Relaxed structures from a DFT study of an adlayer of atomic Cl on Si-terminated Mo5Si3(110)

They can include metastable forms and reference structures, such as a clean host or a free molecule. Learned potentials proposed many of the starting structures, and made any amorphous part.

A slab (ClMo30Si24), relaxed in rev-vdW-DF2 with the first 21 atoms held:
55
Lattice="10.0396 0 0 -0.743 10.012 0 0 0 22.5" pbc="T T F"
Si 9.141 0.834 6
Si 7.344 2.503 6
Si 5.547 4.172 6
Si 3.75 5.84 6
Si 1.953 7.509 6
Si 0.156 9.178 6
Mo 6.842 0.161 7.01
Mo 1.4 1.508 7.01
Mo 3.248 3.498 7.01
Mo 7.846 4.845 7.01
Mo -0.346 6.835 7.01
Mo 4.251 8.183 7.01
Si 4.121 0.834 7.129
Si 0.527 4.172 7.129
Si 6.973 7.509 7.129
Mo 8.93 2.409 8.058
Mo 5.758 2.597 8.058
Mo 5.335 5.746 8.058
Mo 2.164 5.935 8.058
Mo 1.741 9.083 8.058
Mo 8.61 9.272 8.058
Mo 5.007 0.011 9.405
Si 0.78 0.84 9.389
Si 7.468 0.84 9.379
Mo 3.232 1.66 9.444
Mo 1.416 3.346 9.444
Si 3.869 4.166 9.389
Si 7.219 4.166 9.379
Mo -0.36 4.995 9.405
Mo 7.853 6.691 9.427
Si 0.285 7.51 9.379
Si 3.62 7.508 9.379
Mo 6.091 8.327 9.427
Mo 8.968 2.41 10.746
Mo 5.719 2.596 10.746
Mo 5.34 5.751 10.721
Mo 2.167 5.895 10.746
Mo 1.739 9.123 10.746
Mo 8.605 9.268 10.721
Mo 6.848 0.157 11.726
Mo 7.839 4.849 11.726
Mo -0.35 6.842 11.725
Mo 4.255 8.176 11.725
Si 4.202 0.759 11.769
Si 0.446 4.248 11.769
Si 6.973 7.509 11.843
Mo 1.404 1.514 11.861
Mo 3.243 3.492 11.862
Si 7.344 2.503 12.747
Si 1.953 7.508 12.746
Si 9.112 0.81 12.78
Si 5.575 4.195 12.78
Si 3.771 5.87 12.78
Si 0.135 9.149 12.78
Cl 2.323 2.504 13.938

A slab (ClMo30Si24), relaxed in rev-vdW-DF2 with the first 21 atoms held:
55
Lattice="10.0396 0 0 -0.743 10.012 0 0 0 22.5" pbc="T T F"
Si 9.141 0.834 6
Si 7.344 2.503 6
Si 5.547 4.172 6
Si 3.75 5.84 6
Si 1.953 7.509 6
Si 0.156 9.178 6
Mo 6.842 0.161 7.01
Mo 1.4 1.508 7.01
Mo 3.248 3.498 7.01
Mo 7.846 4.845 7.01
Mo -0.346 6.835 7.01
Mo 4.251 8.183 7.01
Si 4.121 0.834 7.129
Si 0.527 4.172 7.129
Si 6.973 7.509 7.129
Mo 8.93 2.409 8.058
Mo 5.758 2.597 8.058
Mo 5.335 5.746 8.058
Mo 2.164 5.935 8.058
Mo 1.741 9.083 8.058
Mo 8.61 9.272 8.058
Mo 4.997 0.008 9.426
Si 0.775 0.838 9.377
Si 7.468 0.831 9.377
Mo 3.246 1.66 9.426
Mo 1.406 3.354 9.426
Si 3.881 4.19 9.381
Si 7.21 4.185 9.381
Mo -0.354 4.987 9.44
Mo 7.853 6.693 9.44
Si 0.289 7.495 9.381
Si 3.619 7.49 9.381
Mo 6.094 8.327 9.426
Mo 8.947 2.425 10.724
Mo 5.751 2.567 10.708
Mo 1.748 9.113 10.706
Mo 8.592 9.255 10.724
Mo 5.36 5.778 10.777
Mo 2.14 5.902 10.778
Mo 6.834 0.147 11.735
Mo 1.409 1.521 11.735
Mo 3.24 3.455 11.715
Mo 7.863 4.846 11.737
Mo -0.362 6.835 11.737
Mo 4.259 8.224 11.716
Si 4.121 0.833 11.846
Si 0.533 4.165 11.856
Si 6.966 7.515 11.856
Si 9.142 0.834 12.75
Si 7.351 2.496 12.747
Si 5.544 4.102 12.722
Si 1.957 7.577 12.721
Si 0.15 9.184 12.746
Si 3.751 5.839 12.81
Cl 3.748 5.841 14.931

A slab (Cl2Mo30Si24), relaxed in rev-vdW-DF2 with the first 21 atoms held:
56
Lattice="10.0396 0 0 -0.743 10.012 0 0 0 22.5" pbc="T T F"
Si 9.141 0.834 6
Si 7.344 2.503 6
Si 5.547 4.172 6
Si 3.75 5.84 6
Si 1.953 7.509 6
Si 0.156 9.178 6
Mo 6.842 0.161 7.01
Mo 1.4 1.508 7.01
Mo 3.248 3.498 7.01
Mo 7.846 4.845 7.01
Mo -0.346 6.835 7.01
Mo 4.251 8.183 7.01
Si 4.121 0.834 7.129
Si 0.527 4.172 7.129
Si 6.973 7.509 7.129
Mo 8.93 2.409 8.058
Mo 5.758 2.597 8.058
Mo 5.335 5.746 8.058
Mo 2.164 5.935 8.058
Mo 1.741 9.083 8.058
Mo 8.61 9.272 8.058
Mo 5.008 0.011 9.403
Si 0.773 0.839 9.392
Si 7.473 0.84 9.383
Mo 3.231 1.661 9.442
Mo 1.422 3.341 9.413
Si 3.868 4.174 9.392
Si 7.225 4.17 9.393
Mo -0.368 5.003 9.413
Mo 7.862 6.683 9.442
Si 0.282 7.504 9.392
Si 3.62 7.503 9.383
Mo 6.086 8.332 9.403
Mo 5.727 2.607 10.74
Mo 5.366 5.737 10.739
Mo 1.73 9.114 10.74
Mo 8.621 9.241 10.74
Mo 8.944 2.424 10.764
Mo 2.15 5.92 10.765
Mo 6.842 0.161 11.723
Si 0.526 4.172 11.686
Mo 4.252 8.183 11.722
Si 4.197 0.764 11.767
Si 6.895 7.58 11.768
Mo 1.412 1.523 11.857
Mo 3.234 3.485 11.857
Mo 7.859 4.857 11.859
Mo -0.357 6.82 11.857
Si 9.115 0.809 12.768
Si 7.322 2.475 12.768
Si 5.546 4.172 12.793
Si 3.772 5.869 12.768
Si 1.979 7.535 12.769
Si 0.156 9.178 12.794
Cl 2.331 2.496 13.947
Cl 8.764 5.846 13.947

A slab (Cl2Mo30Si24), relaxed in rev-vdW-DF2 with the first 21 atoms held:
56
Lattice="10.0396 0 0 -0.743 10.012 0 0 0 22.5" pbc="T T F"
Si 9.141 0.834 6
Si 7.344 2.503 6
Si 5.547 4.172 6
Si 3.75 5.84 6
Si 1.953 7.509 6
Si 0.156 9.178 6
Mo 6.842 0.161 7.01
Mo 1.4 1.508 7.01
Mo 3.248 3.498 7.01
Mo 7.846 4.845 7.01
Mo -0.346 6.835 7.01
Mo 4.251 8.183 7.01
Si 4.121 0.834 7.129
Si 0.527 4.172 7.129
Si 6.973 7.509 7.129
Mo 8.93 2.409 8.058
Mo 5.758 2.597 8.058
Mo 5.335 5.746 8.058
Mo 2.164 5.935 8.058
Mo 1.741 9.083 8.058
Mo 8.61 9.272 8.058
Mo 5.002 0.019 9.432
Si 0.761 0.814 9.383
Si 7.484 0.824 9.383
Mo 3.242 1.653 9.421
Mo 1.406 3.341 9.405
Si 3.877 4.173 9.377
Si 7.221 4.181 9.389
Mo -0.359 5.002 9.44
Mo 7.861 6.685 9.435
Si 0.282 7.521 9.391
Si 3.617 7.518 9.383
Mo 6.088 8.331 9.408
Mo 8.916 2.458 10.727
Mo 5.753 2.592 10.725
Mo 5.373 5.746 10.744
Mo 2.138 5.92 10.721
Mo 1.754 9.107 10.774
Mo 8.598 9.229 10.796
Mo 6.823 0.168 11.728
Mo 1.406 1.535 11.709
Mo 3.242 3.482 11.724
Mo 4.256 8.184 11.731
Si 4.113 0.839 11.848
Si 0.59 4.111 11.773
Mo -0.34 6.8 11.833
Si 6.893 7.581 11.76
Mo 7.854 4.856 11.862
Si 9.147 0.903 12.725
Si 3.755 5.829 12.74
Si 1.984 7.461 12.744
Si 7.322 2.483 12.78
Si 5.517 4.149 12.777
Si 0.17 9.191 12.837
Cl 8.733 5.906 13.929
Cl 0.246 9.23 14.954

A slab (Cl3Mo30Si24), relaxed in rev-vdW-DF2 with the first 21 atoms held:
57
Lattice="10.0396 0 0 -0.743 10.012 0 0 0 22.5" pbc="T T F"
Si 9.141 0.834 6
Si 7.344 2.503 6
Si 5.547 4.172 6
Si 3.75 5.84 6
Si 1.953 7.509 6
Si 0.156 9.178 6
Mo 6.842 0.161 7.01
Mo 1.4 1.508 7.01
Mo 3.248 3.498 7.01
Mo 7.846 4.845 7.01
Mo -0.346 6.835 7.01
Mo 4.251 8.183 7.01
Si 4.121 0.834 7.129
Si 0.527 4.172 7.129
Si 6.973 7.509 7.129
Mo 8.93 2.409 8.058
Mo 5.758 2.597 8.058
Mo 5.335 5.746 8.058
Mo 2.164 5.935 8.058
Mo 1.741 9.083 8.058
Mo 8.61 9.272 8.058
Mo 5.019 0.002 9.414
Si 0.776 0.833 9.395
Si 7.47 0.834 9.396
Mo 3.228 1.665 9.414
Mo 1.425 3.339 9.414
Si 3.876 4.171 9.396
Si 7.221 4.171 9.396
Mo -0.367 5.003 9.415
Mo 7.87 6.676 9.413
Si 0.282 7.509 9.396
Si 3.627 7.508 9.395
Mo 6.079 8.34 9.414
Mo 8.941 2.417 10.755
Mo 5.752 2.587 10.756
Mo 5.347 5.754 10.755
Mo 2.158 5.924 10.756
Mo 1.752 9.092 10.755
Mo 8.604 9.262 10.756
Si 4.124 0.833 11.688
Si 0.531 4.17 11.688
Si 6.976 7.507 11.687
Mo 6.829 0.141 11.861
Mo 1.42 1.524 11.861
Mo 3.235 3.479 11.861
Mo 7.866 4.862 11.861
Mo -0.359 6.816 11.861
Mo 4.272 8.199 11.861
Si 9.145 0.835 12.785
Si 7.348 2.502 12.785
Si 5.551 4.173 12.785
Si 3.754 5.84 12.785
Si 1.957 7.51 12.785
Si 0.159 9.177 12.785
Cl 2.328 2.499 13.957
Cl 8.774 5.836 13.958
Cl 5.179 9.175 13.958

A slab (Cl3Mo30Si24), relaxed in rev-vdW-DF2 with the first 21 atoms held:
57
Lattice="10.0396 0 0 -0.743 10.012 0 0 0 22.5" pbc="T T F"
Si 9.141 0.834 6
Si 7.344 2.503 6
Si 5.547 4.172 6
Si 3.75 5.84 6
Si 1.953 7.509 6
Si 0.156 9.178 6
Mo 6.842 0.161 7.01
Mo 1.4 1.508 7.01
Mo 3.248 3.498 7.01
Mo 7.846 4.845 7.01
Mo -0.346 6.835 7.01
Mo 4.251 8.183 7.01
Si 4.121 0.834 7.129
Si 0.527 4.172 7.129
Si 6.973 7.509 7.129
Mo 8.93 2.409 8.058
Mo 5.758 2.597 8.058
Mo 5.335 5.746 8.058
Mo 2.164 5.935 8.058
Mo 1.741 9.083 8.058
Mo 8.61 9.272 8.058
Mo 5.008 0.013 9.402
Si 0.763 0.823 9.395
Si 7.484 0.827 9.384
Mo 3.231 1.659 9.432
Mo 1.417 3.335 9.412
Si 3.873 4.168 9.39
Si 7.221 4.175 9.39
Mo -0.363 5.008 9.413
Mo 7.863 6.684 9.433
Si 0.291 7.521 9.395
Si 3.611 7.516 9.384
Mo 6.086 8.33 9.403
Mo 8.93 2.439 10.741
Mo 5.728 2.606 10.741
Mo 5.366 5.737 10.742
Mo 2.164 5.904 10.741
Mo 1.745 9.121 10.792
Mo 8.607 9.234 10.792
Mo 6.838 0.169 11.723
Si 0.527 4.172 11.694
Mo 4.256 8.175 11.723
Si 4.198 0.763 11.757
Mo 1.391 1.54 11.828
Mo -0.337 6.804 11.83
Si 6.895 7.581 11.757
Mo 3.231 3.481 11.853
Mo 7.863 4.862 11.853
Si 9.112 0.879 12.744
Si 1.983 7.464 12.744
Si 7.318 2.489 12.771
Si 5.547 4.171 12.793
Si 3.776 5.854 12.771
Si 0.159 9.179 12.861
Cl 2.358 2.436 13.927
Cl 8.735 5.908 13.927
Cl 0.169 9.186 14.977

A slab (Cl5Mo30Si24), relaxed in rev-vdW-DF2 with the first 21 atoms held:
59
Lattice="10.0396 0 0 -0.743 10.012 0 0 0 22.5" pbc="T T F"
Si 9.141 0.834 6
Si 7.344 2.503 6
Si 5.547 4.172 6
Si 3.75 5.84 6
Si 1.953 7.509 6
Si 0.156 9.178 6
Mo 6.842 0.161 7.01
Mo 1.4 1.508 7.01
Mo 3.248 3.498 7.01
Mo 7.846 4.845 7.01
Mo -0.346 6.835 7.01
Mo 4.251 8.183 7.01
Si 4.121 0.834 7.129
Si 0.527 4.172 7.129
Si 6.973 7.509 7.129
Mo 8.93 2.409 8.058
Mo 5.758 2.597 8.058
Mo 5.335 5.746 8.058
Mo 2.164 5.935 8.058
Mo 1.741 9.083 8.058
Mo 8.61 9.272 8.058
Mo 5.015 0.005 9.411
Si 0.773 0.813 9.399
Si 7.468 0.835 9.393
Mo 3.229 1.663 9.393
Mo 1.423 3.339 9.411
Si 3.894 4.176 9.398
Si 7.199 4.168 9.399
Mo -0.369 5.004 9.411
Mo 7.865 6.68 9.393
Si 0.282 7.53 9.399
Si 3.625 7.509 9.393
Mo 6.079 8.339 9.411
Mo 8.942 2.421 10.724
Mo 2.152 5.922 10.724
Mo 5.748 2.578 10.814
Mo 5.345 5.766 10.814
Mo 1.76 9.095 10.814
Mo 8.59 9.261 10.814
Si 4.114 0.841 11.672
Si 0.527 4.172 11.698
Si 6.979 7.503 11.672
Mo 6.828 0.145 11.843
Mo 1.397 1.54 11.832
Mo 3.216 3.499 11.832
Mo 7.878 4.845 11.832
Mo -0.343 6.803 11.831
Mo 4.266 8.198 11.843
Si 9.147 0.9 12.767
Si 7.41 2.514 12.767
Si 3.685 5.83 12.767
Si 1.946 7.443 12.767
Si 5.547 4.172 12.874
Si 0.155 9.178 12.874
Cl 2.387 2.446 13.918
Cl 8.708 5.898 13.918
Cl 5.176 9.178 13.939
Cl 5.548 4.171 14.987
Cl 0.156 9.178 14.987

A slab (Cl5Mo30Si24), relaxed in rev-vdW-DF2 with the first 21 atoms held:
59
Lattice="10.0396 0 0 -0.743 10.012 0 0 0 22.5" pbc="T T F"
Si 9.141 0.834 6
Si 7.344 2.503 6
Si 5.547 4.172 6
Si 3.75 5.84 6
Si 1.953 7.509 6
Si 0.156 9.178 6
Mo 6.842 0.161 7.01
Mo 1.4 1.508 7.01
Mo 3.248 3.498 7.01
Mo 7.846 4.845 7.01
Mo -0.346 6.835 7.01
Mo 4.251 8.183 7.01
Si 4.121 0.834 7.129
Si 0.527 4.172 7.129
Si 6.973 7.509 7.129
Mo 8.93 2.409 8.058
Mo 5.758 2.597 8.058
Mo 5.335 5.746 8.058
Mo 2.164 5.935 8.058
Mo 1.741 9.083 8.058
Mo 8.61 9.272 8.058
Si 0.761 0.823 9.398
Si 7.484 0.815 9.393
Mo 3.229 1.667 9.402
Mo 1.419 3.339 9.402
Si 3.888 4.183 9.398
Si 7.204 4.191 9.393
Mo -0.364 5.007 9.411
Mo 7.868 6.683 9.403
Si 0.303 7.511 9.401
Si 3.602 7.507 9.4
Mo 6.077 8.335 9.403
Mo 4.269 10.011 9.411
Mo 8.925 2.429 10.738
Mo 5.763 2.578 10.738
Mo 5.355 5.761 10.817
Mo 2.161 5.912 10.791
Mo 1.744 9.106 10.791
Mo 8.589 9.257 10.817
Si 4.118 0.838 11.684
Si 0.531 4.168 11.684
Si 6.972 7.509 11.674
Mo 6.813 0.151 11.848
Mo 1.395 1.539 11.833
Mo 3.254 3.467 11.833
Mo 7.875 4.855 11.848
Mo -0.343 6.819 11.836
Mo 4.248 8.199 11.836
Si 1.953 7.509 12.747
Si 9.134 0.903 12.763
Si 7.344 2.503 12.79
Si 5.554 4.103 12.763
Si 3.757 5.828 12.882
Si 0.148 9.189 12.882
Cl 2.324 2.503 13.921
Cl 8.748 5.888 13.931
Cl 5.196 9.132 13.931
Cl 3.787 5.824 14.996
Cl 0.119 9.194 14.996

A slab (Cl5Mo30Si24), relaxed in rev-vdW-DF2 with the first 21 atoms held:
59
Lattice="10.0396 0 0 -0.743 10.012 0 0 0 22.5" pbc="T T F"
Si 9.141 0.834 6
Si 7.344 2.503 6
Si 5.547 4.172 6
Si 3.75 5.84 6
Si 1.953 7.509 6
Si 0.156 9.178 6
Mo 6.842 0.161 7.01
Mo 1.4 1.508 7.01
Mo 3.248 3.498 7.01
Mo 7.846 4.845 7.01
Mo -0.346 6.835 7.01
Mo 4.251 8.183 7.01
Si 4.121 0.834 7.129
Si 0.527 4.172 7.129
Si 6.973 7.509 7.129
Mo 8.93 2.409 8.058
Mo 5.758 2.597 8.058
Mo 5.335 5.746 8.058
Mo 2.164 5.935 8.058
Mo 1.741 9.083 8.058
Mo 8.61 9.272 8.058
Si 0.787 0.833 9.391
Si 7.464 0.83 9.388
Mo 3.233 1.672 9.411
Mo 1.424 3.347 9.405
Si 3.869 4.202 9.402
Si 7.218 4.183 9.391
Mo -0.361 5.005 9.405
Mo 7.873 6.684 9.411
Si 0.31 7.507 9.402
Si 3.597 7.478 9.409
Mo 6.068 8.33 9.402
Mo 4.264 10.005 9.402
Mo 5.775 2.568 10.721
Mo 8.58 9.285 10.72
Mo 8.94 2.419 10.756
Mo 5.365 5.752 10.802
Mo 1.746 9.113 10.802
Mo 2.141 5.909 10.873
Si 4.127 0.841 11.683
Si 0.528 4.172 11.679
Si 6.98 7.515 11.683
Mo 6.824 0.14 11.848
Mo 3.275 3.467 11.841
Mo -0.378 6.86 11.841
Mo 4.267 8.199 11.809
Mo 1.413 1.535 11.851
Mo 7.872 4.859 11.852
Si 5.563 4.078 12.745
Si 0.062 9.186 12.744
Si 9.133 0.84 12.787
Si 7.351 2.494 12.787
Si 3.826 5.859 12.87
Si 1.966 7.587 12.869
Cl 2.316 2.541 13.934
Cl 8.809 5.834 13.935
Cl 5.153 9.153 13.92
Cl 4.213 5.733 14.953
Cl 1.814 7.972 14.951

A slab (Cl6Mo30Si24), relaxed in rev-vdW-DF2 with the first 21 atoms held:
60
Lattice="10.0396 0 0 -0.743 10.012 0 0 0 22.5" pbc="T T F"
Si 9.141 0.834 6
Si 7.344 2.503 6
Si 5.547 4.172 6
Si 3.75 5.84 6
Si 1.953 7.509 6
Si 0.156 9.178 6
Mo 6.842 0.161 7.01
Mo 1.4 1.508 7.01
Mo 3.248 3.498 7.01
Mo 7.846 4.845 7.01
Mo -0.346 6.835 7.01
Mo 4.251 8.183 7.01
Si 4.121 0.834 7.129
Si 0.527 4.172 7.129
Si 6.973 7.509 7.129
Mo 8.93 2.409 8.058
Mo 5.758 2.597 8.058
Mo 5.335 5.746 8.058
Mo 2.164 5.935 8.058
Mo 1.741 9.083 8.058
Mo 8.61 9.272 8.058
Mo 5.012 0.003 9.4
Si 0.749 0.837 9.398
Si 7.494 0.832 9.398
Mo 3.23 1.666 9.4
Mo 1.418 3.34 9.4
Si 3.9 4.169 9.398
Si 7.195 4.174 9.398
Mo -0.364 5.003 9.4
Mo 7.864 6.677 9.4
Si 0.305 7.506 9.398
Si 3.6 7.511 9.398
Mo 6.082 8.341 9.4
Mo 8.933 2.432 10.793
Mo 5.755 2.573 10.794
Mo 5.339 5.77 10.793
Mo 2.161 5.911 10.794
Mo 1.745 9.107 10.793
Mo 8.606 9.248 10.794
Si 4.121 0.835 11.676
Si 0.527 4.171 11.676
Si 6.973 7.509 11.676
Mo 6.841 0.144 11.831
Mo 1.402 1.523 11.829
Mo 3.247 3.482 11.83
Mo 7.847 4.86 11.829
Mo -0.347 6.819 11.831
Mo 4.253 8.198 11.829
Si 9.141 0.834 12.743
Si 5.547 4.172 12.743
Si 1.953 7.509 12.743
Si 7.344 2.502 12.893
Si 3.75 5.84 12.893
Si 0.156 9.177 12.893
Cl 2.324 2.501 13.917
Cl 8.768 5.841 13.917
Cl 5.173 9.178 13.917
Cl 7.342 2.501 15.004
Cl 3.746 5.836 15.004
Cl 0.152 9.178 15.004

A slab (Cl6Mo30Si24), relaxed in rev-vdW-DF2 with the first 21 atoms held:
60
Lattice="10.0396 0 0 -0.743 10.012 0 0 0 22.5" pbc="T T F"
Si 9.141 0.834 6
Si 7.344 2.503 6
Si 5.547 4.172 6
Si 3.75 5.84 6
Si 1.953 7.509 6
Si 0.156 9.178 6
Mo 6.842 0.161 7.01
Mo 1.4 1.508 7.01
Mo 3.248 3.498 7.01
Mo 7.846 4.845 7.01
Mo -0.346 6.835 7.01
Mo 4.251 8.183 7.01
Si 4.121 0.834 7.129
Si 0.527 4.172 7.129
Si 6.973 7.509 7.129
Mo 8.93 2.409 8.058
Mo 5.758 2.597 8.058
Mo 5.335 5.746 8.058
Mo 2.164 5.935 8.058
Mo 1.741 9.083 8.058
Mo 8.61 9.272 8.058
Mo 5.016 0.01 9.404
Si 0.764 0.833 9.396
Si 7.476 0.851 9.401
Mo 3.234 1.665 9.395
Mo 1.425 3.342 9.41
Si 7.187 4.147 9.405
Si 3.908 4.165 9.4
Mo -0.372 4.998 9.399
Mo 7.859 6.671 9.391
Si 0.287 7.522 9.392
Si 3.627 7.518 9.39
Mo 6.084 8.346 9.408
Mo 2.146 5.936 10.707
Mo 8.941 2.43 10.784
Mo 5.342 5.772 10.804
Mo 1.764 9.102 10.816
Mo 8.621 9.242 10.77
Mo 5.736 2.571 10.878
Si 4.121 0.84 11.672
Si 0.534 4.177 11.687
Si 6.981 7.516 11.673
Mo 6.867 0.149 11.839
Mo 1.401 1.524 11.837
Mo 3.215 3.517 11.835
Mo 7.865 4.864 11.803
Mo -0.341 6.807 11.822
Mo 4.277 8.2 11.842
Si 9.154 0.809 12.722
Si 3.661 5.835 12.746
Si 1.95 7.451 12.764
Si 7.415 2.537 12.879
Si 5.564 4.253 12.871
Si 0.165 9.166 12.883
Cl 2.385 2.449 13.916
Cl 8.733 5.863 13.901
Cl 5.161 9.221 13.926
Cl 5.404 4.649 14.949
Cl 7.804 2.411 14.96
Cl 0.149 9.157 14.996

A slab (Cl6Mo30Si24), relaxed in rev-vdW-DF2 with the first 21 atoms held:
60
Lattice="10.0396 0 0 -0.743 10.012 0 0 0 22.5" pbc="T T F"
Si 9.141 0.834 6
Si 7.344 2.503 6
Si 5.547 4.172 6
Si 3.75 5.84 6
Si 1.953 7.509 6
Si 0.156 9.178 6
Mo 6.842 0.161 7.01
Mo 1.4 1.508 7.01
Mo 3.248 3.498 7.01
Mo 7.846 4.845 7.01
Mo -0.346 6.835 7.01
Mo 4.251 8.183 7.01
Si 4.121 0.834 7.129
Si 0.527 4.172 7.129
Si 6.973 7.509 7.129
Mo 8.93 2.409 8.058
Mo 5.758 2.597 8.058
Mo 5.335 5.746 8.058
Mo 2.164 5.935 8.058
Mo 1.741 9.083 8.058
Mo 8.61 9.272 8.058
Mo 5.01 0.003 9.404
Si 0.784 0.801 9.4
Si 7.459 0.832 9.39
Mo 3.228 1.658 9.395
Mo 1.421 3.337 9.409
Si 3.875 4.182 9.396
Si 7.207 4.163 9.392
Mo -0.364 5.006 9.399
Mo 7.874 6.687 9.391
Si 0.301 7.544 9.405
Si 3.61 7.498 9.401
Mo 6.072 8.333 9.408
Mo 8.927 2.426 10.706
Mo 5.742 2.572 10.816
Mo 5.366 5.736 10.77
Mo 2.144 5.92 10.785
Mo 8.583 9.264 10.805
Mo 1.765 9.107 10.878
Si 4.116 0.833 11.672
Si 0.522 4.164 11.687
Si 6.966 7.5 11.672
Mo 6.826 0.132 11.842
Mo 1.379 1.539 11.835
Mo 3.231 3.495 11.836
Mo 7.874 4.842 11.822
Mo -0.363 6.815 11.803
Mo 4.264 8.158 11.839
Si 9.14 0.923 12.745
Si 3.777 5.828 12.723
Si 7.404 2.508 12.763
Si 5.558 4.159 12.883
Si 1.924 7.433 12.88
Si 0.076 9.154 12.871
Cl 2.382 2.445 13.916
Cl 8.742 5.876 13.9
Cl 5.133 9.187 13.926
Cl 5.565 4.148 14.996
Cl 2.075 7.049 14.96
Cl -0.327 9.285 14.95

A slab (Cl6Mo30Si24), relaxed in rev-vdW-DF2 with the first 21 atoms held:
60
Lattice="10.0396 0 0 -0.743 10.012 0 0 0 22.5" pbc="T T F"
Si 9.141 0.834 6
Si 7.344 2.503 6
Si 5.547 4.172 6
Si 3.75 5.84 6
Si 1.953 7.509 6
Si 0.156 9.178 6
Mo 6.842 0.161 7.01
Mo 1.4 1.508 7.01
Mo 3.248 3.498 7.01
Mo 7.846 4.845 7.01
Mo -0.346 6.835 7.01
Mo 4.251 8.183 7.01
Si 4.121 0.834 7.129
Si 0.527 4.172 7.129
Si 6.973 7.509 7.129
Mo 8.93 2.409 8.058
Mo 5.758 2.597 8.058
Mo 5.335 5.746 8.058
Mo 2.164 5.935 8.058
Mo 1.741 9.083 8.058
Mo 8.61 9.272 8.058
Si 0.781 0.81 9.398
Si 7.474 0.809 9.383
Mo 3.231 1.666 9.403
Mo 1.417 3.339 9.403
Si 3.867 4.196 9.399
Si 7.213 4.197 9.383
Mo -0.356 5.011 9.402
Mo 7.879 6.692 9.403
Si 0.318 7.526 9.408
Si 3.587 7.493 9.408
Mo 6.066 8.326 9.403
Mo 4.261 10.007 9.402
Mo 8.911 2.442 10.708
Mo 5.775 2.565 10.708
Mo 5.371 5.752 10.792
Mo 2.147 5.913 10.848
Mo 8.573 9.268 10.791
Mo 1.757 9.107 10.852
Si 4.117 0.846 11.68
Si 0.533 4.16 11.68
Si 6.974 7.508 11.677
Mo 6.812 0.152 11.84
Mo 1.38 1.531 11.843
Mo 3.266 3.476 11.844
Mo 7.875 4.854 11.84
Mo -0.354 6.828 11.813
Mo 4.26 8.19 11.813
Si 9.125 0.928 12.73
Si 5.56 4.08 12.73
Si 7.342 2.503 12.789
Si 3.867 5.855 12.853
Si 1.954 7.512 12.893
Si 0.033 9.163 12.853
Cl 2.326 2.498 13.928
Cl 8.785 5.859 13.915
Cl 5.166 9.156 13.915
Cl 4.587 5.663 14.878
Cl 9.338 9.349 14.874
Cl 1.956 7.526 14.993

A slab (Cl7Mo30Si24), relaxed in rev-vdW-DF2 with the first 21 atoms held:
61
Lattice="10.0396 0 0 -0.743 10.012 0 0 0 22.5" pbc="T T F"
Si 9.141 0.834 6
Si 7.344 2.503 6
Si 5.547 4.172 6
Si 3.75 5.84 6
Si 1.953 7.509 6
Si 0.156 9.178 6
Mo 6.842 0.161 7.01
Mo 1.4 1.508 7.01
Mo 3.248 3.498 7.01
Mo 7.846 4.845 7.01
Mo -0.346 6.835 7.01
Mo 4.251 8.183 7.01
Si 4.121 0.834 7.129
Si 0.527 4.172 7.129
Si 6.973 7.509 7.129
Mo 8.93 2.409 8.058
Mo 5.758 2.597 8.058
Mo 5.335 5.746 8.058
Mo 2.164 5.935 8.058
Mo 1.741 9.083 8.058
Mo 8.61 9.272 8.058
Mo 5.016 0.003 9.406
Si 0.749 0.806 9.396
Si 7.482 0.834 9.396
Mo 3.227 1.665 9.388
Mo 1.421 3.341 9.388
Si 3.899 4.2 9.396
Si 7.207 4.172 9.396
Mo -0.368 5.003 9.407
Mo 7.861 6.684 9.395
Si 0.278 7.523 9.397
Si 3.628 7.495 9.397
Mo 6.084 8.334 9.395
Mo 8.958 2.406 10.765
Mo 5.73 2.6 10.764
Mo 2.168 5.907 10.765
Mo 1.737 9.111 10.764
Mo 5.364 5.776 10.876
Mo 8.581 9.242 10.876
Si 4.125 0.832 11.674
Si 0.524 4.174 11.674
Si 6.972 7.509 11.674
Mo 6.824 0.179 11.836
Mo 1.416 1.524 11.792
Mo 3.233 3.482 11.792
Mo 7.864 4.826 11.837
Mo -0.326 6.818 11.838
Mo 4.233 8.201 11.837
Si 7.344 2.502 12.701
Si 1.954 7.51 12.7
Si 9.169 0.903 12.875
Si 5.52 4.102 12.875
Si 3.685 5.808 12.875
Si 0.223 9.21 12.875
Cl 2.323 2.505 13.882
Cl 8.719 5.887 13.912
Cl 5.227 9.132 13.912
Cl 9.013 1.304 14.953
Cl 5.677 3.691 14.951
Cl 3.276 5.936 14.953
Cl 0.641 9.084 14.951

A slab (Cl7Mo30Si24), relaxed in rev-vdW-DF2 with the first 21 atoms held:
61
Lattice="10.0396 0 0 -0.743 10.012 0 0 0 22.5" pbc="T T F"
Si 9.141 0.834 6
Si 7.344 2.503 6
Si 5.547 4.172 6
Si 3.75 5.84 6
Si 1.953 7.509 6
Si 0.156 9.178 6
Mo 6.842 0.161 7.01
Mo 1.4 1.508 7.01
Mo 3.248 3.498 7.01
Mo 7.846 4.845 7.01
Mo -0.346 6.835 7.01
Mo 4.251 8.183 7.01
Si 4.121 0.834 7.129
Si 0.527 4.172 7.129
Si 6.973 7.509 7.129
Mo 8.93 2.409 8.058
Mo 5.758 2.597 8.058
Mo 5.335 5.746 8.058
Mo 2.164 5.935 8.058
Mo 1.741 9.083 8.058
Mo 8.61 9.272 8.058
Mo 5.024 0.012 9.402
Si 0.732 0.823 9.405
Si 7.511 0.846 9.405
Mo 3.219 1.657 9.402
Mo 1.407 3.335 9.39
Si 3.888 4.162 9.387
Si 7.217 4.159 9.398
Mo -0.362 5.003 9.399
Mo 7.861 6.677 9.399
Si 0.282 7.522 9.398
Si 3.611 7.519 9.387
Mo 6.092 8.346 9.39
Mo 5.739 2.578 10.773
Mo 5.323 5.782 10.756
Mo 2.176 5.898 10.756
Mo 1.761 9.102 10.773
Mo 8.946 2.431 10.855
Mo 8.593 9.25 10.855
Si 4.121 0.834 11.681
Si 0.524 4.184 11.669
Si 6.976 7.496 11.669
Mo 6.827 0.148 11.805
Mo 1.416 1.52 11.805
Mo 3.247 3.494 11.825
Mo 7.831 4.85 11.841
Mo -0.332 6.83 11.84
Mo 4.252 8.186 11.826
Si 5.535 4.2 12.707
Si 1.964 7.479 12.707
Si 9.141 0.834 12.891
Si 7.229 2.47 12.857
Si 3.75 5.84 12.895
Si 0.269 9.21 12.857
Cl 2.289 2.534 13.897
Cl 8.769 5.84 13.919
Cl 5.211 9.145 13.897
Cl 6.486 2.664 14.873
Cl 1.007 9.013 14.874
Cl 9.141 0.836 14.991
Cl 3.75 5.84 15.01
